Relaxed structures: NaCdIrH6

Hydrostatic pressure was applied to NaCdIrH6. The atoms and the lattice relaxed at each pressure.

NaCdIrH6 (F-43m), relaxed in HSE06 (our DFT code):
{"group": "F-43m", "cell": {"a": 6.957}, "sites": [["Cd", "4b", 0, 0, 0.5], ["H", "24g", 0.0115, 0.25, 0.25], ["Ir", "4c", 0.25, 0.25, 0.25], ["Na", "4a", 0, 0, 0]]}

NaCdIrH6 (F-43m), relaxed in LDA (Quantum ESPRESSO):
{"group": "F-43m", "cell": {"a": 6.823}, "sites": [["Cd", "4b", 0, 0, 0.5], ["H", "24g", 0.0062, 0.25, 0.25], ["Ir", "4c", 0.25, 0.25, 0.25], ["Na", "4a", 0, 0, 0]]}

NaCdIrH6 (F-43m), relaxed in r2SCAN+SOC (our DFT code):
{"group": "F-43m", "cell": {"a": 6.948}, "sites": [["Cd", "4b", 0, 0, 0.5], ["H", "24g", 0.0112, 0.25, 0.25], ["Ir", "4c", 0.25, 0.25, 0.25], ["Na", "4a", 0, 0, 0]]}

NaCdIrH6 (F-43m), relaxed in HISS+SOC (our DFT code):
{"group": "F-43m", "cell": {"a": 6.932}, "sites": [["Cd", "4b", 0, 0, 0.5], ["H", "24g", 0.0114, 0.25, 0.25], ["Ir", "4c", 0.25, 0.25, 0.25], ["Na", "4a", 0, 0, 0]]}

NaCdIrH6 (F-43m), at 2.5 GPa, relaxed in HSE06 (our DFT code):
{"group": "F-43m", "cell": {"a": 6.867}, "sites": [["Cd", "4b", 0, 0, 0.5], ["H", "24g", 0.0088, 0.25, 0.25], ["Ir", "4c", 0.25, 0.25, 0.25], ["Na", "4a", 0, 0, 0]]}

NaCdIrH6 (F-43m), at 2.5 GPa, relaxed in PBEsol (our DFT code):
{"group": "F-43m", "cell": {"a": 6.813}, "sites": [["Cd", "4b", 0, 0, 0.5], ["H", "24g", 0.0057, 0.25, 0.25], ["Ir", "4c", 0.25, 0.25, 0.25], ["Na", "4a", 0, 0, 0]]}

NaCdIrH6 (F-43m), at 2.5 GPa, relaxed in r2SCAN (our DFT code):
{"group": "F-43m", "cell": {"a": 6.862}, "sites": [["Cd", "4b", 0, 0, 0.5], ["H", "24g", 0.0086, 0.25, 0.25], ["Ir", "4c", 0.25, 0.25, 0.25], ["Na", "4a", 0, 0, 0]]}

NaCdIrH6 (F-43m), at 2.5 GPa, relaxed in LDA (Quantum ESPRESSO):
{"group": "F-43m", "cell": {"a": 6.746}, "sites": [["Cd", "4b", 0, 0, 0.5], ["H", "24g", 0.0037, 0.25, 0.25], ["Ir", "4c", 0.25, 0.25, 0.25], ["Na", "4a", 0, 0, 0]]}

NaCdIrH6 (F-43m), at 2.5 GPa, relaxed in r2SCAN+SOC (our DFT code):
{"group": "F-43m", "cell": {"a": 6.861}, "sites": [["Cd", "4b", 0, 0, 0.5], ["H", "24g", 0.0086, 0.25, 0.25], ["Ir", "4c", 0.25, 0.25, 0.25], ["Na", "4a", 0, 0, 0]]}

NaCdIrH6 (F-43m), at 2.5 GPa, relaxed in HISS+SOC (our DFT code):
{"group": "F-43m", "cell": {"a": 6.847}, "sites": [["Cd", "4b", 0, 0, 0.5], ["H", "24g", 0.0089, 0.25, 0.25], ["Ir", "4c", 0.25, 0.25, 0.25], ["Na", "4a", 0, 0, 0]]}

NaCdIrH6 (F-43m), at 5 GPa, relaxed in HSE06 (our DFT code):
{"group": "F-43m", "cell": {"a": 6.791}, "sites": [["Cd", "4b", 0, 0, 0.5], ["H", "24g", 0.0064, 0.25, 0.25], ["Ir", "4c", 0.25, 0.25, 0.25], ["Na", "4a", 0, 0, 0]]}

NaCdIrH6 (F-43m), at 5 GPa, relaxed in PBEsol (our DFT code):
{"group": "F-43m", "cell": {"a": 6.74}, "sites": [["Cd", "4b", 0, 0, 0.5], ["H", "24g", 0.0034, 0.25, 0.25], ["Ir", "4c", 0.25, 0.25, 0.25], ["Na", "4a", 0, 0, 0]]}

NaCdIrH6 (F-43m), at 5 GPa, relaxed in r2SCAN (our DFT code):
{"group": "F-43m", "cell": {"a": 6.788}, "sites": [["Cd", "4b", 0, 0, 0.5], ["H", "24g", 0.0063, 0.25, 0.25], ["Ir", "4c", 0.25, 0.25, 0.25], ["Na", "4a", 0, 0, 0]]}

NaCdIrH6 (F-43m), at 5 GPa, relaxed in LDA (Quantum ESPRESSO):
{"group": "F-43m", "cell": {"a": 6.679}, "sites": [["Cd", "4b", 0, 0, 0.5], ["H", "24g", 0.0016, 0.25, 0.25], ["Ir", "4c", 0.25, 0.25, 0.25], ["Na", "4a", 0, 0, 0]]}

NaCdIrH6 (F-43m), at 5 GPa, relaxed in r2SCAN+SOC (our DFT code):
{"group": "F-43m", "cell": {"a": 6.787}, "sites": [["Cd", "4b", 0, 0, 0.5], ["H", "24g", 0.0063, 0.25, 0.25], ["Ir", "4c", 0.25, 0.25, 0.25], ["Na", "4a", 0, 0, 0]]}

NaCdIrH6 (F-43m), at 5 GPa, relaxed in HISS+SOC (our DFT code):
{"group": "F-43m", "cell": {"a": 6.775}, "sites": [["Cd", "4b", 0, 0, 0.5], ["H", "24g", 0.0067, 0.25, 0.25], ["Ir", "4c", 0.25, 0.25, 0.25], ["Na", "4a", 0, 0, 0]]}

NaCdIrH6 (F-43m), at 7.5 GPa, relaxed in HSE06 (our DFT code):
{"group": "F-43m", "cell": {"a": 6.726}, "sites": [["Cd", "4b", 0, 0, 0.5], ["H", "24g", 0.0044, 0.25, 0.25], ["Ir", "4c", 0.25, 0.25, 0.25], ["Na", "4a", 0, 0, 0]]}

NaCdIrH6 (F-43m), at 7.5 GPa, relaxed in PBEsol (our DFT code):
{"group": "F-43m", "cell": {"a": 6.676}, "sites": [["Cd", "4b", 0, 0, 0.5], ["H", "24g", 0.0014, 0.25, 0.25], ["Ir", "4c", 0.25, 0.25, 0.25], ["Na", "4a", 0, 0, 0]]}

NaCdIrH6 (F-43m), at 7.5 GPa, relaxed in r2SCAN (our DFT code):
{"group": "F-43m", "cell": {"a": 6.724}, "sites": [["Cd", "4b", 0, 0, 0.5], ["H", "24g", 0.0043, 0.25, 0.25], ["Ir", "4c", 0.25, 0.25, 0.25], ["Na", "4a", 0, 0, 0]]}

NaCdIrH6 (F-43m), at 7.5 GPa, relaxed in LDA (Quantum ESPRESSO):
{"group": "F-43m", "cell": {"a": 6.621}, "sites": [["Cd", "4b", 0, 0, 0.5], ["H", "24g", 0.0003, 0.25, 0.75], ["Ir", "4c", 0.25, 0.25, 0.25], ["Na", "4a", 0, 0, 0]]}

NaCdIrH6 (F-43m), at 7.5 GPa, relaxed in r2SCAN+SOC (our DFT code):
{"group": "F-43m", "cell": {"a": 6.723}, "sites": [["Cd", "4b", 0, 0, 0.5], ["H", "24g", 0.0043, 0.25, 0.25], ["Ir", "4c", 0.25, 0.25, 0.25], ["Na", "4a", 0, 0, 0]]}

NaCdIrH6 (F-43m), at 7.5 GPa, relaxed in HISS+SOC (our DFT code):
{"group": "F-43m", "cell": {"a": 6.712}, "sites": [["Cd", "4b", 0, 0, 0.5], ["H", "24g", 0.0047, 0.25, 0.25], ["Ir", "4c", 0.25, 0.25, 0.25], ["Na", "4a", 0, 0, 0]]}
